Relaxed point defects in BaMg3Pt2 (C2/m)

Each is one defect in a periodic cell, named by the atoms that it adds and removes. Nearby atoms may have rearranged, and its site needn't be the most stable one. Unless it was free, the lattice is the bulk crystal's, which may come from another functional.

One Pt vacancy (Ba9Mg27Pt17), relaxed in r2SCAN:
53
Lattice="-2.9637 0 10.5712 5.9514 -6.5072 10.5795 5.9514 6.5072 10.5795" pbc="T T T"
Mg -0.103 0 3.588
Mg 3.255 -2.161 6.331
Mg 3.255 2.161 6.331
Ba 0.63 0 7.446
Mg 4.257 -4.349 8.279
Mg 4.273 0 8.307
Mg 4.257 4.349 8.279
Pt 2.892 -2.177 9.11
Pt 2.892 2.177 9.11
Mg 0.267 -2.177 10.295
Mg 0.267 2.177 10.295
Mg 2.387 0 10.594
Pt 0.091 0 12.037
Pt 4.816 -4.275 12.955
Pt 4.816 4.275 12.955
Ba 2.283 -2.189 13.64
Ba 2.283 2.189 13.64
Mg 5.86 -2.178 14.282
Mg 5.86 2.178 14.282
Mg -0.252 0 14.824
Pt 6.989 0 15.319
Pt 7.044 -4.361 15.391
Pt 7.044 4.361 15.391
Mg 4.462 -4.342 15.857
Mg 4.462 4.342 15.857
Mg 4.522 0 16.102
Pt 1.892 -4.338 16.338
Pt 1.92 0 16.338
Pt 1.892 4.338 16.338
Mg 9.174 0 16.873
Mg 3.089 -2.18 17.549
Mg 3.089 2.18 17.549
Ba 6.637 -2.197 18.129
Ba 6.637 2.197 18.129
Pt 4.124 -4.344 18.78
Pt 4.138 0 18.844
Pt 4.124 4.344 18.78
Pt 8.832 0 19.677
Mg 6.289 0 20.898
Ba 3.051 -2.23 21.112
Ba 3.051 2.23 21.112
Mg 8.649 -2.184 21.409
Mg 8.649 2.184 21.409
Pt 6.088 -2.19 22.614
Pt 6.088 2.19 22.614
Mg 4.676 -4.336 23.447
Mg 4.676 4.336 23.447
Mg 4.833 0 23.461
Ba 8.308 0 24.218
Mg 5.687 -2.182 25.412
Mg 5.687 2.182 25.412
Mg 9.021 0 28.099
Ba 8.94 0 31.711
